Relaxed structures: Fd-3m LiGa(111) on Fm-3m K2O(111)

7 cells of LiGa(111) on 7 of K2O(111), with [1-32] along [2-31]; the film is strained by +3.1% and +3.1% in the plane and −0.4% along its normal. The learned potential PET-MAD placed the film on the substrate, for up to three pairs of terminations. DFT then relaxed up to 6 Å on each side of the interface, with the rest of the substrate held and the rest of the film rigid, and the same atoms of each slab alone.

The interface (56 Ga, 70 K, 56 Li and 35 O atoms), relaxed in r2SCAN+rVV10:
217
Lattice="-2.2385 11.6317 0 -8.9541 -7.7545 0 0 0 46.08" pbc="T T F"
K -8.953 -2.593 7.074
K -4.475 -2.593 7.074
K -6.714 1.284 7.074
K -2.237 1.284 7.074
K -8.953 5.161 7.074
K -4.475 5.161 7.074
K -2.237 9.038 7.074
O -8.954 -5.176 8.121
O -6.715 -1.298 8.121
O -2.238 -1.298 8.121
O -8.954 2.579 8.121
O -4.477 2.579 8.121
O -6.715 6.456 8.121
O -2.238 6.456 8.121
K -6.713 -3.881 9.028
K -8.951 -0.004 9.028
K -4.474 -0.004 9.028
K -11.19 3.873 9.028
K -6.713 3.873 9.028
K -2.235 3.873 9.028
K -4.474 7.75 9.028
K -8.957 -5.173 10.853
K -6.718 -1.296 10.853
K -2.241 -1.296 10.853
K -8.957 2.581 10.853
K -4.479 2.581 10.853
K -6.718 6.459 10.853
K -2.241 6.459 10.853
O -6.713 -3.88 11.767
O -8.951 -0.002 11.767
O -4.474 -0.002 11.767
O -11.19 3.875 11.767
O -6.713 3.875 11.767
O -2.236 3.875 11.767
O -4.474 7.752 11.767
K -8.954 -2.585 12.663
K -4.477 -2.585 12.663
K -6.716 1.292 12.663
K -2.239 1.292 12.663
K -8.954 5.17 12.663
K -4.477 5.17 12.663
K -2.239 9.047 12.663
K -6.716 -3.877 14.491
K -8.954 0 14.491
K -4.477 0 14.491
K 0 0 14.491
K -6.716 3.877 14.491
K -2.239 3.877 14.491
K -4.477 7.755 14.491
O -8.954 -2.585 15.404
O -4.477 -2.585 15.404
O -6.716 1.292 15.404
O -2.239 1.292 15.404
O -8.954 5.17 15.404
O -4.477 5.17 15.404
O -2.239 9.047 15.404
K -8.954 -5.17 16.318
K -6.716 -1.292 16.318
K -2.239 -1.292 16.318
K -8.954 2.585 16.318
K -4.477 2.585 16.318
K -6.716 6.462 16.318
K -2.239 6.462 16.318
K -8.954 -2.585 18.146
K -4.477 -2.585 18.146
K -6.716 1.292 18.146
K -2.239 1.292 18.146
K -8.954 5.17 18.146
K -4.477 5.17 18.146
K -2.239 9.047 18.146
O -6.721 -1.345 19.041
O -8.907 2.624 18.976
O -2.303 6.459 19.047
O -8.971 -5.105 19.063
O -2.245 -1.3 19.081
O -4.446 2.587 19.076
O -6.705 6.451 19.154
K -8.991 0.011 19.809
K -8.93 -7.65 19.903
K -6.728 -3.956 19.974
K -4.527 -0.008 19.956
K -6.632 3.839 19.97
K -2.229 3.888 19.986
K -4.498 7.801 20.039
K -8.93 2.627 21.629
K -6.959 -1.45 21.728
K -2.116 -1.109 21.808
K -2.264 6.486 21.758
K -4.337 2.571 21.887
K -6.77 6.346 21.882
K -9.023 -4.966 22.018
O -9.05 0.03 22.365
O -11.049 3.905 22.486
O -4.611 -0.021 22.591
O -6.643 3.774 22.739
O -6.639 -3.938 22.784
O -2.292 4.032 22.868
O -4.43 7.868 22.947
K -4.47 -2.513 23.218
K -6.972 1.044 23.437
K -2.028 9.108 23.6
K -9.035 5.076 23.724
K -4.496 5.308 23.672
Li -4.029 0.569 24.095
K -9.4 -1.801 24.261
K -1.045 0.914 24.521
Li -6.488 3.566 24.482
Li -6.828 -3.738 24.561
Li -2.32 3.654 24.612
Li -4.49 7.978 24.791
Li -5.568 -0.472 26.015
Li -8.997 2.426 26.045
Ga -8.692 -4.446 26.496
Ga -3.923 1.752 26.459
Ga -4.534 -2.822 26.583
Ga -3.174 6.118 26.594
Ga -8.044 0.026 26.706
Ga -7.432 4.444 26.696
Ga -2.613 10.444 26.793
Ga -2.99 -0.758 27.312
Ga -5.799 6.463 27.348
Ga -7.098 -2.394 27.401
Ga -6.472 2.001 27.443
Ga -2.269 3.695 27.43
Ga -9.987 4.75 27.446
Ga -1.63 8.114 27.418
Li -4.861 4.079 27.848
Li -6.153 -4.816 27.956
Li -9.648 -2.034 28.107
Li -1.364 1.257 28.096
Li -4.213 8.485 28.123
Li -5.482 -0.365 28.495
Li -8.994 2.403 28.526
Li -8.692 -4.447 29.187
Li -4.552 -2.831 29.239
Li -3.905 1.776 29.164
Li -3.278 6.038 29.248
Li -8.075 -0.048 29.337
Li -7.355 4.497 29.3
Li -2.67 10.546 29.385
Ga -7.09 -2.42 30.148
Ga -2.97 -0.716 30.114
Ga -6.458 2.03 30.155
Ga -2.276 3.689 30.155
Ga -9.966 4.796 30.154
Ga -5.79 6.479 30.153
Ga -1.667 8.12 30.15
Ga -6.115 -4.819 31.08
Ga -9.633 -2.049 31.08
Ga -5.475 -0.388 31.08
Ga -1.318 1.274 31.08
Ga -8.993 2.382 31.08
Ga -4.836 4.043 31.08
Ga -4.196 8.475 31.08
Li -8.673 -4.45 31.957
Li -4.516 -2.788 31.957
Li -8.034 -0.018 31.957
Li -3.876 1.643 31.957
Li -7.394 4.413 31.957
Li -3.237 6.074 31.957
Li -2.597 10.505 31.957
Li -7.074 -2.418 32.836
Li -2.916 -0.757 32.836
Li -6.434 2.013 32.836
Li -2.277 3.674 32.836
Li -9.952 4.782 32.836
Li -5.794 6.444 32.836
Li -1.637 8.106 32.836
Ga -6.115 -4.819 33.714
Ga -9.633 -2.05 33.714
Ga -5.476 -0.388 33.714
Ga -1.318 1.273 33.714
Ga -8.993 2.381 33.714
Ga -4.836 4.043 33.714
Ga -4.196 8.474 33.714
Ga -8.672 -4.451 34.626
Ga -4.515 -2.79 34.626
Ga -8.032 -0.02 34.626
Ga -3.875 1.641 34.626
Ga -7.393 4.411 34.626
Ga -3.236 6.073 34.626
Ga -2.596 10.504 34.626
Li -7.075 -2.425 35.462
Li -2.918 -0.763 35.462
Li -6.435 2.006 35.462
Li -2.278 3.668 35.462
Li -9.953 4.776 35.462
Li -5.796 6.437 35.462
Li -1.638 8.099 35.462
Li -6.114 -4.821 36.409
Li -9.632 -2.052 36.409
Li -5.475 -0.39 36.409
Li -1.317 1.271 36.409
Li -8.992 2.379 36.409
Li -4.835 4.041 36.409
Li -4.196 8.472 36.409
Ga -8.673 -4.446 37.418
Ga -4.516 -2.785 37.418
Ga -8.033 -0.015 37.418
Ga -3.876 1.647 37.418
Ga -7.394 4.416 37.418
Ga -3.236 6.078 37.418
Ga -2.597 10.509 37.418
Ga -7.073 -2.415 38.121
Ga -2.916 -0.753 38.121
Ga -6.433 2.016 38.121
Ga -2.276 3.678 38.121
Ga -9.951 4.786 38.121
Ga -5.794 6.447 38.121
Ga -1.637 8.109 38.121
Li -6.117 -4.817 39.113
Li -9.635 -2.048 39.113
Li -5.477 -0.386 39.113
Li -1.32 1.276 39.113
Li -8.995 2.383 39.113
Li -4.838 4.045 39.113
Li -4.198 8.476 39.113

The strained slab of Fd-3m LiGa(111) alone (56 Ga and 56 Li atoms), relaxed in r2SCAN+rVV10:
112
Lattice="-2.2385 11.6317 0 -8.9541 -7.7545 0 0 0 26.88" pbc="T T F"
Li -6.131 -4.756 6.574
Li -9.648 -1.986 6.575
Li -5.491 -0.324 6.575
Li -1.333 1.336 6.575
Li -9.008 2.446 6.574
Li -4.85 4.105 6.575
Li -4.211 8.539 6.575
Ga -8.683 -4.395 7.64
Ga -4.526 -2.734 7.639
Ga -8.044 0.036 7.639
Ga -3.886 1.697 7.639
Ga -7.404 4.467 7.638
Ga -3.247 6.129 7.64
Ga -2.607 10.56 7.639
Ga -7.101 -2.378 8.385
Ga -2.943 -0.717 8.386
Ga -6.461 2.053 8.385
Ga -2.304 3.714 8.383
Ga -9.978 4.822 8.385
Ga -5.822 6.484 8.384
Ga -1.664 8.145 8.385
Li -6.141 -4.771 9.349
Li -9.661 -2.005 9.349
Li -5.503 -0.341 9.349
Li -1.345 1.322 9.35
Li -9.021 2.427 9.349
Li -4.862 4.091 9.349
Li -4.223 8.519 9.349
Li -8.705 -4.398 10.342
Li -4.548 -2.735 10.341
Li -8.068 0.031 10.341
Li -3.91 1.696 10.341
Li -7.428 4.463 10.34
Li -3.27 6.127 10.342
Li -2.633 10.557 10.341
Ga -7.107 -2.367 11.176
Ga -2.95 -0.705 11.176
Ga -6.468 2.063 11.176
Ga -2.31 3.726 11.175
Ga -9.986 4.833 11.176
Ga -5.829 6.495 11.176
Ga -1.671 8.157 11.176
Ga -6.135 -4.783 12.123
Ga -9.653 -2.014 12.123
Ga -5.495 -0.352 12.123
Ga -1.338 1.31 12.123
Ga -9.013 2.417 12.123
Ga -4.856 4.079 12.123
Ga -4.216 8.51 12.123
Li -8.693 -4.414 13
Li -4.536 -2.752 13
Li -8.053 0.017 13
Li -3.896 1.679 13
Li -7.414 4.448 13
Li -3.257 6.11 13
Li -2.617 10.541 13
Li -7.093 -2.383 13.879
Li -2.936 -0.721 13.879
Li -6.454 2.048 13.879
Li -2.297 3.71 13.879
Li -9.972 4.818 13.879
Li -5.814 6.479 13.879
Li -1.657 8.141 13.879
Ga -6.135 -4.784 14.757
Ga -9.653 -2.014 14.757
Ga -5.495 -0.353 14.757
Ga -1.338 1.309 14.757
Ga -9.013 2.417 14.757
Ga -4.856 4.079 14.757
Ga -4.216 8.51 14.757
Ga -8.692 -4.416 15.669
Ga -4.535 -2.754 15.669
Ga -8.052 0.015 15.669
Ga -3.895 1.677 15.669
Ga -7.413 4.447 15.669
Ga -3.255 6.108 15.669
Ga -2.616 10.539 15.669
Li -7.095 -2.39 16.505
Li -2.938 -0.728 16.505
Li -6.455 2.042 16.505
Li -2.298 3.703 16.505
Li -9.973 4.811 16.505
Li -5.816 6.473 16.505
Li -1.658 8.134 16.505
Li -6.134 -4.786 17.452
Li -9.652 -2.016 17.452
Li -5.495 -0.355 17.452
Li -1.337 1.307 17.452
Li -9.012 2.415 17.452
Li -4.855 4.077 17.452
Li -4.215 8.508 17.452
Ga -8.693 -4.41 18.461
Ga -4.535 -2.749 18.461
Ga -8.053 0.021 18.461
Ga -3.896 1.682 18.461
Ga -7.413 4.452 18.461
Ga -3.256 6.113 18.461
Ga -2.617 10.544 18.461
Ga -7.093 -2.379 19.165
Ga -2.936 -0.718 19.165
Ga -6.453 2.052 19.165
Ga -2.296 3.713 19.165
Ga -9.971 4.821 19.165
Ga -5.814 6.483 19.165
Ga -1.656 8.145 19.165
Li -6.137 -4.782 20.156
Li -9.655 -2.012 20.156
Li -5.497 -0.35 20.156
Li -1.34 1.311 20.156
Li -9.015 2.419 20.156
Li -4.858 4.081 20.156
Li -4.218 8.512 20.156
